Relaxed structures from a DFT study of one CH4 molecule in organosilicate glass (SiCOH) with one methyl group to three Si (modelled as Si30C10O55H30)

They can include metastable forms, forms that only their symmetry keeps from distorting, and reference structures, such as a clean host or a free molecule. Many lattices were held, and may come from another functional. Learned potentials proposed many of the starting structures, and made any amorphous part.

A cell of the film with one added CH4 (11 C, 34 H, 55 O and 30 Si atoms), relaxed in r2SCAN+rVV10:
130
Lattice="12.0068 0.1741 -0.2064 0.1736 11.9403 -0.0098 -0.2065 -0.0116 12.2432" pbc="T T T"
O 9.09 2.011 -0.022
O 6.801 3.322 0.027
H 2.728 9.642 0.092
O 8.889 8.79 0.182
C 11.363 12.043 0.21
O 8.59 11.402 0.269
Si 8.366 3.406 0.365
H 6.678 6.293 0.423
O 6.487 9.909 0.376
H 11.919 0.877 0.471
Si 3.126 4.926 0.463
Si 9.494 0.607 0.687
H 11.646 11.116 0.721
Si 8.033 9.998 0.839
Si 4.998 9.608 0.944
O 3.519 6.267 1.271
O 2.445 3.902 1.518
O 5.109 8.26 1.845
O 8.551 3.717 1.929
O 4.625 10.788 2.012
O 9.36 0.795 2.301
H 1.62 0.957 2.332
O 4.331 2.289 2.352
Si 4.404 6.945 2.429
O 8.196 9.9 2.451
O 6.748 1.262 2.804
Si 2.901 2.983 2.772
O 5.563 5.921 2.911
H 11.581 8.976 2.919
C 1.623 1.712 3.124
H 0.618 2.138 3.194
H 11.202 4.202 3.266
Si 8.248 1.067 3.436
Si 5.317 1.639 3.46
Si 8.786 3.89 3.522
H 10.37 5.737 3.516
H 0.482 10.279 3.505
Si 4.764 10.763 3.627
O 3.472 7.36 3.686
C 11.726 9.758 3.671
C 10.404 4.689 3.837
H 10.79 10.315 3.77
Si 7.78 10.225 3.982
O 4.572 0.356 4.111
H 1.844 1.207 4.07
O 3.226 3.885 4.114
O 7.566 4.736 4.136
O 6.17 10.108 4.111
O 8.671 2.408 4.218
Si 6.334 5.726 4.324
O 3.537 9.952 4.285
O 8.331 11.703 4.386
O 5.482 2.675 4.694
O 6.928 7.121 4.831
H 11.024 2.157 4.876
H 10.678 4.674 4.895
Si 3.285 8.451 4.867
H 11.762 0.552 5.011
O 8.442 9.202 5.039
Si 4.415 3.78 5.231
O 5.248 5.157 5.395
O 1.786 8.355 5.423
C 11.171 1.306 5.54
Si 0.254 8.88 5.486
O 11.371 7.758 5.704
H 10.193 0.87 5.76
Si 7.783 7.981 5.885
O 4.335 8.172 6.046
O 8.971 7.144 6.583
O 0.144 10.026 6.649
O 3.822 3.372 6.674
O 1.49 2.222 6.937
Si 10.552 7.078 6.912
O 3.675 0.743 7.045
O 6.773 8.495 7.025
O 10.967 5.515 7.093
Si 0.02 1.614 7.283
Si 5.189 8.709 7.318
Si 3.026 2.19 7.424
O 5.001 10.324 7.489
O 2.436 10.576 7.816
O 11.231 2.961 7.891
Si 0.83 10.651 7.972
Si 3.858 11.345 7.957
O 0.202 0.258 8.209
O 10.863 7.888 8.281
Si 11.139 4.5 8.357
H 4.805 6.716 8.659
H 8.347 9.336 8.694
C 4.633 7.788 8.8
O 3.115 2.354 9.036
H 6.225 3.119 9.012
H 4.975 4.359 9.029
H 3.558 7.939 8.954
O 9.86 4.706 9.344
O 0.417 9.75 9.253
O 0.468 4.768 9.392
Si 11.702 8.556 9.502
O 4.075 11.826 9.496
C 5.835 3.971 9.582
H 6.615 4.735 9.591
H 5.152 8.098 9.708
C 8.078 9.516 9.736
H 7.007 9.326 9.843
H 8.244 10.575 9.958
Si 3.477 1.291 10.244
O 0.783 7.288 10.224
O 8.963 6.898 10.564
Si 0.596 5.738 10.696
O 10.672 8.9 10.695
H 1.2 0.578 10.813
Si 9.704 5.48 10.769
H 6.573 6.197 10.89
Si 9.094 8.494 10.87
O 4.739 1.86 11.079
H 3.647 10.174 11.077
C 2.035 1.042 11.346
Si 5.337 3.369 11.257
O 11.214 5.754 11.331
H 11.216 11.845 11.376
H 3.494 8.45 11.46
O 1.842 5.309 11.585
H 5.04 6.64 11.665
C 6.122 6.716 11.728
H 6.416 7.761 11.689
H 1.691 2.001 11.751
O 8.856 4.584 11.777
C 3.508 9.455 11.889
O 4.184 4.271 11.967
H 2.309 0.401 12.19

A cell of the film with one added CH4 (11 C, 34 H, 55 O and 30 Si atoms), relaxed in r2SCAN+rVV10:
130
Lattice="12.0068 0.1741 -0.2064 0.1736 11.9403 -0.0098 -0.2065 -0.0116 12.2432" pbc="T T T"
O 8.47 8.743 -0.127
H 11.675 1.071 0.02
H 11.524 11.265 0.006
O 8.428 11.394 -0.021
H 2.428 1.005 0.151
H 2.528 9.196 0.164
O 6.215 10.051 0.335
Si 9.31 0.635 0.369
O 6.624 3.529 0.422
Si 8.236 3.492 0.382
Si 7.809 10.03 0.589
Si 2.92 4.83 0.768
Si 4.784 9.621 0.969
O 4.981 8.108 1.541
O 2.326 3.675 1.736
O 3.355 6.079 1.688
O 8.82 3.758 1.854
O 9.385 0.715 2.001
O 8.189 9.906 2.156
O 4.464 10.584 2.248
O 4.342 2.112 2.381
H 1.626 0.723 2.512
Si 4.446 6.935 2.503
O 6.855 1.207 2.647
Si 2.921 2.751 2.92
O 5.702 6.014 2.948
H 12.032 8.974 3.078
Si 8.373 0.976 3.227
C 1.715 1.432 3.343
Si 5.472 1.561 3.404
H 11.348 4.169 3.442
H 0.722 1.842 3.543
Si 8.922 3.831 3.47
H 10.483 5.691 3.654
Si 7.937 10.121 3.729
H 0.815 10.319 3.748
O 3.742 7.54 3.826
Si 4.912 10.681 3.792
C 10.496 4.635 3.949
H 11.101 10.241 3.892
O 8.832 2.291 4.037
O 7.65 4.634 4.047
O 6.348 9.956 4.005
C 0.07 9.575 4.056
O 4.871 0.285 4.193
H 2.039 0.877 4.23
O 3.317 3.67 4.228
O 8.493 11.592 4.159
Si 6.457 5.657 4.338
O 5.706 2.639 4.582
O 8.722 9.003 4.598
O 3.792 10.015 4.737
H 10.672 4.595 5.027
O 7.092 6.968 4.997
H 11.12 2.155 5.073
Si 3.541 8.458 5.138
H 11.705 0.486 5.189
Si 4.595 3.625 5.24
O 5.35 5.048 5.372
C 11.237 1.303 5.745
Si 8.038 8.041 5.716
O 2.047 8.298 5.688
Si 0.523 8.852 5.679
O 11.613 7.733 5.834
H 10.234 0.978 6.038
O 4.587 8.073 6.29
O 9.163 7.283 6.595
O 7.089 8.981 6.625
O 4.12 3.097 6.686
O 0.361 9.98 6.854
O 1.725 2.042 6.993
Si 10.718 7.091 7.005
O 3.873 0.485 7.245
O 11.071 5.514 7.206
Si 0.221 1.57 7.42
Si 5.669 8.644 7.361
Si 3.268 1.985 7.484
O 11.514 2.979 8.018
O 5.139 10.061 7.974
H 6.827 6.687 8.158
O 2.574 10.454 8.2
Si 0.967 10.605 8.218
Si 4.023 11.173 8.284
O 0.367 0.231 8.379
O 11.002 7.869 8.394
H 8.479 9.395 8.413
Si 11.235 4.498 8.476
C 5.985 7.279 8.537
H 5.122 6.618 8.588
O 3.349 2.291 9.072
H 5.062 4.307 9.232
O 9.862 4.62 9.349
C 8.233 9.653 9.443
H 6.243 7.594 9.547
O 0.42 9.756 9.489
H 7.151 9.778 9.522
H 6.649 3.611 9.573
O 0.458 4.828 9.631
Si 11.696 8.552 9.692
H 8.677 10.632 9.658
O 4.234 11.802 9.77
H 3.621 7.813 9.894
C 5.849 4.237 9.988
H 6.263 5.232 10.158
H 3.564 6.062 10.189
O 8.805 6.893 10.318
Si 3.599 1.319 10.377
C 3.743 7.035 10.648
O 0.718 7.304 10.552
Si 9.523 5.487 10.691
Si 8.946 8.488 10.664
H 10.762 0.29 10.836
O 10.541 8.852 10.776
H 1.313 0.562 10.926
Si 0.437 5.754 10.973
H 3.368 9.588 11.039
H 4.753 7.061 11.056
C 2.04 1.261 11.349
O 4.798 1.94 11.269
H 1.584 2.259 11.338
O 10.953 5.801 11.411
H 3.025 7.206 11.443
Si 5.237 3.487 11.548
O 8.566 4.645 11.649
C 10.768 0.287 11.931
O 1.519 5.26 12.03
O 8.541 2.049 12.066
C 3.155 9.817 12.08
H 2.821 10.854 12.133
O 3.953 4.279 12.151

A cell of the film (10 C, 30 H, 55 O and 30 Si atoms), relaxed in r2SCAN+rVV10:
125
Lattice="12.0068 0.1741 -0.2064 0.1736 11.9403 -0.0098 -0.2065 -0.0116 12.2432" pbc="T T T"
O 8.924 1.982 -0.025
C 11.206 0.29 0.081
H 2.826 0.473 0.057
O 8.8 8.686 0.149
H 2.756 9.416 0.081
O 6.748 3.467 0.246
O 8.688 11.315 0.22
H 11.86 1.131 0.327
O 6.488 9.961 0.347
Si 8.344 3.424 0.425
Si 3.093 4.942 0.51
H 11.785 11.326 0.536
Si 9.489 0.607 0.631
Si 8.04 9.955 0.802
Si 5.038 9.519 0.918
O 3.521 6.256 1.338
O 2.457 3.878 1.553
O 5.295 8.119 1.708
O 8.713 3.718 1.958
O 4.579 10.608 2.047
O 9.405 0.748 2.256
H 1.636 0.93 2.308
O 4.374 2.265 2.323
Si 4.522 6.901 2.416
O 8.215 9.86 2.411
O 6.812 1.241 2.75
Si 2.942 2.939 2.779
O 5.63 5.825 2.902
H 11.622 8.982 2.972
C 1.675 1.656 3.128
H 0.676 2.085 3.247
Si 8.304 1.021 3.399
Si 5.381 1.61 3.409
H 11.298 4.15 3.369
Si 8.88 3.845 3.563
H 10.471 5.681 3.645
H 0.544 10.273 3.553
Si 4.8 10.707 3.648
O 3.672 7.424 3.686
C 11.795 9.753 3.731
C 10.493 4.625 3.939
Si 7.822 10.175 3.947
H 10.865 10.313 3.865
O 4.644 0.319 4.049
H 1.923 1.115 4.047
O 3.277 3.82 4.131
O 6.214 10.05 4.1
O 8.736 2.344 4.206
O 7.647 4.685 4.164
Si 6.397 5.658 4.322
O 8.368 11.655 4.345
O 3.598 9.966 4.424
O 5.555 2.628 4.655
O 6.957 7.074 4.816
H 11.086 2.104 4.902
Si 3.381 8.429 4.916
H 10.748 4.581 5
O 8.498 9.146 4.99
H 11.813 0.497 5.059
Si 4.484 3.712 5.227
O 5.309 5.093 5.395
O 1.864 8.256 5.397
Si 0.356 8.84 5.519
C 11.229 1.262 5.578
O 11.45 7.737 5.741
H 10.246 0.838 5.803
Si 7.839 7.933 5.849
O 4.383 8.119 6.129
O 9.029 7.083 6.527
O 3.916 3.279 6.67
O 0.321 9.981 6.691
Si 10.598 7.045 6.916
O 1.55 2.201 6.959
O 6.855 8.471 7.001
O 3.689 0.653 7.081
O 11.028 5.49 7.126
Si 0.084 1.584 7.313
Si 3.089 2.129 7.437
Si 5.283 8.654 7.368
O 5.069 10.262 7.566
O 11.289 2.93 7.919
O 2.521 10.521 8.05
Si 0.908 10.618 8.056
Si 3.947 11.299 8.054
O 0.282 0.233 8.239
O 10.843 7.873 8.286
Si 11.166 4.467 8.387
H 4.853 6.619 8.604
H 8.276 9.321 8.671
C 4.794 7.684 8.846
O 3.197 2.33 9.042
H 5.265 4.349 9.042
H 3.752 7.907 9.102
O 9.852 4.662 9.331
O 0.368 9.743 9.307
H 6.883 3.742 9.415
O 0.465 4.737 9.466
Si 11.662 8.534 9.523
O 4.274 11.853 9.548
H 5.417 7.872 9.723
C 8.053 9.523 9.719
C 6.038 4.313 9.817
H 6.973 9.438 9.858
H 8.32 10.564 9.934
H 6.387 5.332 10.011
O 0.756 7.278 10.242
Si 3.652 1.325 10.266
O 8.841 6.845 10.502
Si 9.639 5.457 10.738
Si 0.545 5.742 10.746
O 10.604 8.829 10.703
Si 9.018 8.436 10.835
H 1.456 0.479 10.958
O 4.921 1.986 11.019
H 3.619 10.144 11.116
H 11.201 12.075 11.228
Si 5.397 3.512 11.343
O 11.128 5.791 11.322
C 2.269 1.035 11.435
H 3.619 8.389 11.36
O 1.752 5.34 11.698
H 1.863 1.984 11.802
O 8.819 4.548 11.756
C 3.545 9.354 11.868
O 4.132 4.329 11.951

A cell of the film with one added CH4 (11 C, 34 H, 55 O and 30 Si atoms), relaxed in r2SCAN+rVV10:
130
Lattice="11.9281 0.253 0.5191 0.2599 12.0237 -0.0703 0.5195 -0.0606 11.5323" pbc="T T T"
Si 4.698 11.114 0.39
O 6.224 11.659 0.38
C 0.623 9.741 0.465
O 1.034 1.053 0.62
H 11.854 10.747 0.6
H 12.11 9.005 0.822
O 3.476 0.204 1.088
O 8.56 7.344 1.146
Si 9.041 5.8 1.232
O 5.15 7.216 1.192
O 4.319 3.009 1.329
O 4.6 9.769 1.268
O 12.004 3.731 1.404
H 6.915 4.617 1.353
Si 11.97 5.338 1.641
Si 8.186 8.832 1.61
Si 2.078 0.624 1.774
C 7.785 4.718 2.011
O 10.465 5.773 2.031
Si 5.24 8.544 2.105
H 8.19 3.714 2.181
H 10.006 0.53 2.337
O 1.02 5.489 2.322
Si 0.985 9.98 2.254
O 6.795 8.83 2.447
O 9.348 9.473 2.506
O 1.717 11.421 2.54
O 2.396 1.871 2.753
Si 3.673 2.886 2.812
O 1.96 8.803 2.773
H 8.377 0.444 2.996
H 7.443 5.119 2.97
C 9.429 0.239 3.217
H 6.113 11.489 3.212
O 3.164 4.326 3.305
O 4.438 8.297 3.471
Si 9.977 10.506 3.593
Si 1.881 5.254 3.684
O 11.571 10.201 3.685
H 4.43 11.293 3.735
O 4.799 2.331 3.804
Si 2.882 8.22 3.974
H 9.735 0.879 4.054
C 5.441 11.543 4.076
O 2.462 6.674 4.201
H 9.846 5.635 4.623
H 7.594 1.749 4.677
H 0.434 3.532 4.683
H 5.756 10.773 4.79
Si 5.231 1.199 4.905
C 0.893 4.468 5.02
O 9.329 10.179 5.037
H 8.653 4.422 5.147
H 5.382 6.425 5.067
H 6.143 4.848 5.341
H 2.778 10.262 5.32
H 4.385 4.995 5.355
C 9.088 5.399 5.372
H 8.307 6.162 5.36
C 6.904 1.669 5.522
C 2.768 9.186 5.529
H 0.389 0.497 5.619
C 5.312 5.495 5.641
H 1.538 4.236 5.876
H 12.025 5.384 5.892
H 6.896 2.639 6.025
O 4.107 1.25 6.111
H 11.692 8.669 6.149
H 1.875 8.96 6.118
H 7.317 0.936 6.224
H 3.64 8.963 6.15
H 9.537 5.363 6.366
Si 9.691 9.987 6.602
C 0.454 0.573 6.711
H 10.344 7.64 6.651
C 10.855 8.588 6.85
H 0.892 1.542 6.959
H 1.397 11.816 6.992
O 10.255 11.373 7.219
O 8.258 9.694 7.314
Si 5.378 5.796 7.438
Si 3.961 1.32 7.704
O 9.789 1.95 7.72
O 6.83 6.428 7.851
O 4.203 6.822 7.925
H 11.253 8.547 7.869
Si 10.722 0.615 7.971
O 5.857 10.43 8.044
O 2.832 2.419 8.095
O 3.741 11.915 8.244
O 5.199 4.397 8.278
O 5.38 1.766 8.369
O 7.578 3.285 8.367
Si 7.309 9.941 8.566
O 3.521 9.289 8.661
Si 9.117 2.991 8.756
O 9.963 4.371 8.762
Si 4.454 10.598 8.844
Si 6.055 3.153 8.874
O 1.977 4.684 9.077
Si 3.521 7.724 9.081
Si 7.438 6.997 9.237
O 9.034 6.776 9.278
O 1.982 7.279 9.312
Si 2.308 3.146 9.43
O 7.095 8.563 9.382
O 10.773 0.407 9.607
O 11.612 6.287 9.55
O 7.933 11.018 9.606
Si 10.126 5.667 9.719
Si 1.16 5.942 9.694
O 0.96 2.43 9.976
O 9.127 2.347 10.244
O 4.746 10.763 10.415
O 5.992 3.182 10.497
O 6.699 6.256 10.48
O 4.362 7.56 10.459
O 3.378 3.002 10.638
Si 10.003 1.126 10.844
O 9.882 5.223 11.249
Si 8.117 11.091 11.216
O 1.037 5.781 11.298
Si 5.316 6.549 11.287
Si 4.696 3.565 11.393
H 2.058 9.734 11.396
O 4.529 5.165 11.496
O 9.297 12.126 11.554
O 8.508 9.638 11.789
O 11.017 1.688 11.967
Si 12.49 2.336 12.033

A cell of the film with one added CH4 (11 C, 34 H, 55 O and 30 Si atoms), relaxed in r2SCAN+rVV10:
130
Lattice="11.9281 0.253 0.5191 0.2599 12.0237 -0.0703 0.5195 -0.0606 11.5323" pbc="T T T"
Si 4.693 11.099 0.402
O 6.224 11.628 0.408
C 0.604 9.694 0.481
O 1.045 1.049 0.602
H 11.833 10.698 0.616
H 12.087 8.958 0.849
O 3.475 0.187 1.108
O 8.542 7.315 1.148
H 7.028 4.463 1.186
Si 9.063 5.783 1.217
O 5.133 7.197 1.205
O 4.268 3.011 1.331
O 4.58 9.748 1.268
O 12.024 3.735 1.383
Si 11.987 5.344 1.609
Si 8.196 8.81 1.617
Si 2.065 0.608 1.772
C 7.822 4.631 1.921
O 10.484 5.771 2.025
H 8.281 3.658 2.13
Si 5.235 8.532 2.106
O 1.071 5.512 2.257
Si 0.98 9.951 2.264
H 9.975 0.47 2.373
O 6.791 8.829 2.43
O 9.359 9.409 2.541
O 1.689 11.407 2.527
O 2.369 1.849 2.763
Si 3.643 2.867 2.821
H 7.366 5.004 2.841
O 1.979 8.797 2.787
H 8.351 0.363 3.045
H 6.148 11.465 3.225
C 9.668 12.196 3.188
O 3.132 4.294 3.352
O 4.452 8.286 3.484
Si 9.979 10.442 3.631
Si 1.859 5.26 3.662
O 11.578 10.157 3.713
H 4.466 11.258 3.747
O 4.785 2.301 3.79
Si 2.896 8.206 3.987
H 9.709 0.817 4.093
C 5.474 11.523 4.087
O 2.47 6.659 4.202
H 7.984 6.982 4.236
H 0.383 3.54 4.597
H 9.726 7.133 4.566
H 7.587 1.788 4.656
H 8.934 5.548 4.73
H 5.795 10.765 4.811
Si 5.239 1.187 4.9
C 0.759 4.514 4.93
C 8.807 6.625 4.861
H 5.418 6.45 5.086
O 9.347 10.09 5.077
H 4.488 4.966 5.329
H 2.762 10.242 5.338
H 6.256 4.914 5.353
C 6.906 1.692 5.507
C 2.796 9.166 5.546
H 0.379 0.444 5.628
C 5.383 5.509 5.643
H 11.825 5.41 5.659
H 1.3 4.361 5.871
H 8.568 6.841 5.903
H 6.878 2.664 6.008
O 4.117 1.226 6.108
H 3.698 8.974 6.136
H 7.341 0.97 6.206
H 1.935 8.908 6.167
H 11.785 8.811 6.304
C 0.434 0.509 6.721
Si 9.69 9.998 6.655
H 10.543 7.714 6.915
H 0.921 1.451 6.983
C 10.959 8.72 7.017
H 1.332 11.715 7.005
O 10.14 11.455 7.201
Si 5.407 5.799 7.444
O 8.267 9.645 7.36
Si 3.958 1.315 7.698
O 9.82 2.011 7.727
O 6.855 6.428 7.88
O 4.232 6.831 7.914
Si 10.69 0.637 7.971
H 11.361 8.812 8.031
O 2.823 2.413 8.07
O 5.867 10.45 8.052
O 3.736 11.915 8.25
O 5.204 4.404 8.286
O 5.37 1.77 8.371
O 7.57 3.273 8.379
Si 7.303 9.936 8.593
O 9.919 4.439 8.73
O 3.538 9.29 8.661
Si 9.12 3.034 8.759
Si 4.46 10.605 8.85
Si 6.047 3.152 8.883
O 1.963 4.678 9.043
Si 3.539 7.724 9.072
O 9.036 6.842 9.323
Si 7.434 7.012 9.272
O 1.998 7.276 9.282
Si 2.296 3.143 9.404
O 7.048 8.569 9.42
O 11.619 6.317 9.5
O 10.734 0.41 9.605
O 7.937 11.011 9.629
Si 10.132 5.714 9.702
Si 1.16 5.948 9.654
O 0.952 2.421 9.957
O 9.157 2.401 10.253
O 4.747 10.769 10.422
O 5.977 3.175 10.508
O 6.7 6.247 10.502
O 4.364 7.553 10.458
O 3.365 3.003 10.613
Si 9.994 1.151 10.848
O 9.939 5.243 11.229
Si 8.125 11.092 11.238
O 1.024 5.785 11.256
Si 5.307 6.539 11.295
Si 4.671 3.561 11.391
H 2.034 9.681 11.404
Si 0.569 2.081 11.501
O 4.51 5.16 11.49
O 9.01 0.147 11.633
O 8.562 9.65 11.81
O 11.024 1.683 11.973

A cell of the film with one added CH4 (11 C, 34 H, 55 O and 30 Si atoms), relaxed in r2SCAN+rVV10:
130
Lattice="11.9281 0.253 0.5191 0.2599 12.0237 -0.0703 0.5195 -0.0606 11.5323" pbc="T T T"
H 0.205 8.694 0.283
C 0.642 9.686 0.446
Si 4.721 11.058 0.372
O 6.247 11.601 0.364
O 1.058 0.998 0.598
H 11.869 10.688 0.583
O 3.499 0.148 1.069
O 8.569 7.279 1.121
Si 9.062 5.739 1.203
O 5.176 7.16 1.171
O 4.337 2.953 1.31
H 6.951 4.533 1.298
O 4.62 9.714 1.251
O 12.023 3.675 1.379
Si 11.989 5.282 1.615
Si 8.207 8.769 1.589
Si 2.099 0.568 1.753
C 7.811 4.64 1.966
O 10.484 5.718 2.006
H 8.226 3.64 2.133
Si 5.262 8.488 2.086
Si 1.005 9.925 2.235
H 10.004 0.465 2.306
O 1.042 5.437 2.292
O 6.817 8.775 2.429
O 9.376 9.399 2.484
O 1.738 11.366 2.519
O 2.416 1.814 2.734
Si 3.691 2.831 2.793
O 1.98 8.749 2.757
H 7.454 5.031 2.924
H 8.378 0.366 2.971
C 9.692 12.194 3.118
H 6.142 11.439 3.187
O 3.179 4.271 3.282
O 4.459 8.238 3.451
Si 9.994 10.441 3.569
Si 1.896 5.2 3.658
O 11.591 10.148 3.666
H 4.459 11.238 3.709
O 4.816 2.278 3.789
H 9.735 0.813 4.023
Si 2.903 8.163 3.955
C 5.47 11.49 4.05
O 2.479 6.617 4.18
H 0.436 3.482 4.641
H 9.861 5.625 4.604
H 7.615 1.7 4.651
H 5.786 10.719 4.763
Si 5.254 1.144 4.884
C 0.898 4.414 4.986
H 5.389 6.36 5.05
O 9.345 10.113 5.013
H 8.657 4.413 5.109
H 6.142 4.778 5.318
C 9.082 5.395 5.334
H 8.3 6.156 5.291
H 2.795 10.203 5.304
H 4.386 4.938 5.35
C 6.927 1.619 5.498
C 2.794 9.127 5.511
H 0.415 0.442 5.597
C 5.32 5.432 5.626
H 1.538 4.173 5.843
H 12.032 5.331 5.858
H 6.916 2.591 5.999
O 4.133 1.184 6.094
H 11.719 8.628 6.135
H 1.907 8.894 6.107
H 3.671 8.909 6.127
H 7.344 0.89 6.201
H 9.504 5.372 6.341
H 10.376 7.59 6.628
Si 9.709 9.932 6.579
C 0.475 0.513 6.689
C 10.879 8.541 6.832
H 0.917 1.479 6.944
H 1.414 11.752 6.971
O 10.267 11.325 7.185
O 8.278 9.638 7.292
Si 5.398 5.737 7.421
Si 3.984 1.262 7.686
O 9.813 1.898 7.695
O 6.853 6.368 7.828
Si 10.741 0.561 7.943
O 4.229 6.769 7.908
H 11.272 8.498 7.853
O 5.876 10.379 8.022
O 2.856 2.364 8.07
O 3.76 11.861 8.231
O 7.599 3.228 8.347
O 5.219 4.341 8.266
O 5.403 1.709 8.351
Si 7.327 9.885 8.543
O 3.543 9.234 8.643
Si 9.14 2.938 8.731
O 9.983 4.32 8.732
Si 4.475 10.543 8.827
Si 6.077 3.096 8.857
O 2 4.628 9.053
Si 3.545 7.67 9.063
Si 7.459 6.94 9.214
O 9.056 6.725 9.254
O 2.005 7.223 9.291
Si 2.332 3.091 9.405
O 7.11 8.506 9.357
O 11.636 6.234 9.516
O 10.79 0.347 9.579
O 7.951 10.959 9.586
Si 10.15 5.616 9.689
Si 1.181 5.887 9.666
O 0.985 2.373 9.953
O 9.154 2.295 10.219
O 4.385 7.504 10.442
O 4.772 10.705 10.397
O 6.016 3.123 10.48
O 6.722 6.2 10.458
O 3.402 2.947 10.614
Si 10.025 1.07 10.817
O 9.914 5.169 11.219
Si 8.138 11.033 11.196
O 1.051 5.725 11.27
Si 5.34 6.493 11.267
Si 4.719 3.509 11.373
H 2.076 9.684 11.376
Si 0.584 2.026 11.49
O 4.554 5.108 11.476
O 9.317 12.072 11.529
O 8.532 9.581 11.77
O 11.041 1.627 11.941

A cell of the film with one added CH4 (11 C, 34 H, 55 O and 30 Si atoms), relaxed in r2SCAN+rVV10:
130
Lattice="11.9281 0.253 0.5191 0.2599 12.0237 -0.0703 0.5195 -0.0606 11.5323" pbc="T T T"
H 0.326 8.796 0.301
O 7.853 9.727 0.302
O 10.439 1.825 0.443
Si 4.673 11.133 0.401
O 6.176 11.742 0.369
Si 11.93 2.428 0.542
C 0.804 9.76 0.498
H 12.134 10.796 0.544
O 0.94 1.068 0.714
O 3.402 0.21 1.042
Si 9.07 5.854 1.244
O 5.122 7.256 1.185
O 8.571 7.393 1.153
O 4.613 9.817 1.327
O 4.364 3.007 1.361
O 11.98 3.776 1.421
H 6.903 4.75 1.5
Si 11.986 5.387 1.636
Si 8.146 8.864 1.638
Si 2.049 0.64 1.808
O 10.495 5.854 2.044
H 8.217 3.735 2.106
C 7.844 4.764 2.059
Si 5.223 8.556 2.137
H 10.122 0.576 2.282
O 1.084 5.529 2.28
Si 1.011 10.004 2.304
O 6.779 8.798 2.511
O 9.3 9.558 2.505
O 1.738 11.443 2.619
O 2.416 1.886 2.767
Si 3.7 2.89 2.837
H 8.468 0.578 2.871
O 1.933 8.812 2.874
C 9.499 0.331 3.142
H 7.627 5.098 3.079
H 6.034 11.442 3.232
O 3.183 4.33 3.325
O 4.418 8.286 3.497
Si 9.966 10.601 3.562
Si 1.887 5.254 3.672
O 11.547 10.234 3.655
H 4.33 11.316 3.717
O 4.81 2.328 3.845
H 9.801 0.974 3.977
Si 2.877 8.204 4.038
C 5.343 11.519 4.08
O 2.458 6.654 4.248
H 0.451 3.475 4.566
H 7.598 1.529 4.694
H 5.61 10.731 4.794
Si 5.204 1.161 4.928
C 0.819 4.442 4.928
O 9.308 10.365 5.021
H 5.426 6.387 5.069
H 4.459 4.931 5.325
H 6.22 4.832 5.373
H 2.777 10.226 5.401
C 6.903 1.531 5.538
C 5.362 5.457 5.642
C 2.777 9.149 5.603
H 0.399 0.544 5.655
H 11.883 5.319 5.699
H 1.382 4.262 5.851
H 11.572 8.621 5.886
H 6.972 2.512 6.015
O 4.09 1.238 6.142
H 1.885 8.911 6.191
H 3.652 8.928 6.218
H 7.256 0.784 6.258
H 10.157 7.645 6.299
C 10.752 8.514 6.604
Si 9.692 10.016 6.557
C 0.456 0.642 6.745
H 0.844 1.635 6.979
H 1.435 11.925 7.04
O 8.265 9.761 7.295
O 10.367 11.297 7.281
Si 5.378 5.774 7.437
H 11.172 8.303 7.59
Si 3.956 1.3 7.736
O 9.734 1.89 7.726
O 6.826 6.407 7.86
O 4.204 6.814 7.892
Si 10.736 0.608 8.002
O 5.851 10.408 8.048
O 2.832 2.392 8.141
O 7.553 3.285 8.34
O 5.177 4.389 8.299
O 3.742 11.894 8.278
O 5.377 1.75 8.393
Si 7.318 9.952 8.56
O 3.514 9.271 8.659
Si 9.078 2.954 8.751
O 9.958 4.311 8.783
Si 6.043 3.145 8.882
Si 4.454 10.57 8.86
O 2.015 4.663 9.107
Si 3.517 7.702 9.057
Si 7.452 6.982 9.234
O 9.04 6.724 9.255
O 1.975 7.257 9.264
O 7.151 8.557 9.354
Si 2.326 3.127 9.477
O 11.628 6.209 9.5
H 10.162 9.097 9.539
O 10.782 0.452 9.643
O 7.904 11.034 9.618
Si 10.134 5.625 9.711
Si 1.165 5.921 9.67
H 11.94 9.261 9.674
O 0.973 2.424 10.026
O 9.042 2.319 10.243
C 10.996 9.258 10.221
O 4.351 7.527 10.436
O 4.755 10.702 10.432
O 6.008 3.177 10.507
O 6.711 6.275 10.496
O 3.397 2.985 10.686
H 10.875 10.21 10.73
Si 9.967 1.147 10.862
H 11.001 8.454 10.959
Si 8.065 11.125 11.229
O 9.906 5.252 11.265
O 1.028 5.811 11.276
Si 5.317 6.553 11.29
Si 4.724 3.557 11.422
O 4.558 5.156 11.523
H 2.303 9.68 11.536
O 9.283 12.12 11.57
